Relaxed structures from a DFT study of a free-standing 2.19 nm thick (100) film of PtAl (P213); 18 atomic layers, both faces Al/Pt-terminated and cut 0.92 Å above the next Al/Pt layer

They can include metastable forms, forms that only their symmetry keeps from distorting, and reference structures, such as a clean host or a free molecule. Many lattices were held, and may come from another functional.

A film (18 Al and 18 Pt atoms), relaxed in PBEsol:
36
Lattice="4.8774 0 0 0 4.8774 0 0 0 35.4" pbc="T T F"
Al 0.786 1.755 7.639
Pt 1.675 4.135 7.687
Al 4.119 4.089 8.328
Pt 3.225 1.653 8.44
Pt 0.73 0.752 10.013
Al 1.701 3.168 9.988
Al 3.188 0.753 10.857
Pt 4.133 3.204 10.855
Al 0.743 1.681 12.405
Pt 1.679 4.115 12.388
Pt 3.183 1.684 13.292
Al 4.11 4.119 13.292
Pt 0.748 0.75 14.81
Al 1.678 3.195 14.822
Al 3.196 0.76 15.724
Pt 4.121 3.191 15.731
Al 0.759 1.685 17.246
Pt 1.685 4.131 17.238
Pt 3.192 1.692 18.162
Al 4.118 4.124 18.154
Pt 0.756 0.752 19.669
Al 1.681 3.199 19.676
Al 3.2 0.756 20.578
Pt 4.129 3.188 20.59
Al 0.767 1.681 22.108
Pt 1.694 4.123 22.108
Pt 3.198 1.676 23.012
Al 4.134 4.12 22.995
Pt 0.745 0.765 24.545
Al 1.689 3.192 24.543
Al 3.177 0.729 25.412
Pt 4.147 3.191 25.387
Pt 1.652 4.092 26.96
Al 0.759 1.65 27.072
Pt 3.202 1.696 27.713
Al 4.091 4.194 27.761

A film (18 Al and 18 Pt atoms), relaxed in r2SCAN:
36
Lattice="4.8774 0 0 0 4.8774 0 0 0 35.4" pbc="T T F"
Al 0.776 1.743 7.62
Pt 1.659 4.117 7.643
Al 4.11 4.087 8.313
Pt 3.222 1.647 8.406
Pt 0.742 0.761 9.994
Al 1.703 3.175 9.96
Al 3.193 0.761 10.84
Pt 4.13 3.214 10.83
Al 0.75 1.685 12.39
Pt 1.68 4.112 12.376
Pt 3.194 1.684 13.275
Al 4.116 4.122 13.282
Pt 0.756 0.756 14.804
Al 1.682 3.196 14.814
Al 3.197 0.759 15.719
Pt 4.12 3.195 15.72
Al 0.759 1.682 17.244
Pt 1.682 4.124 17.241
Pt 3.196 1.685 18.159
Al 4.118 4.121 18.156
Pt 0.757 0.756 19.68
Al 1.68 3.198 19.681
Al 3.196 0.758 20.586
Pt 4.122 3.195 20.596
Al 0.762 1.683 22.118
Pt 1.684 4.123 22.125
Pt 3.197 1.673 23.024
Al 4.128 4.124 23.01
Pt 0.747 0.775 24.57
Al 1.684 3.2 24.56
Al 3.175 0.736 25.44
Pt 4.135 3.199 25.406
Pt 1.655 4.085 26.994
Al 0.768 1.649 27.087
Pt 3.218 1.678 27.757
Al 4.101 4.182 27.78
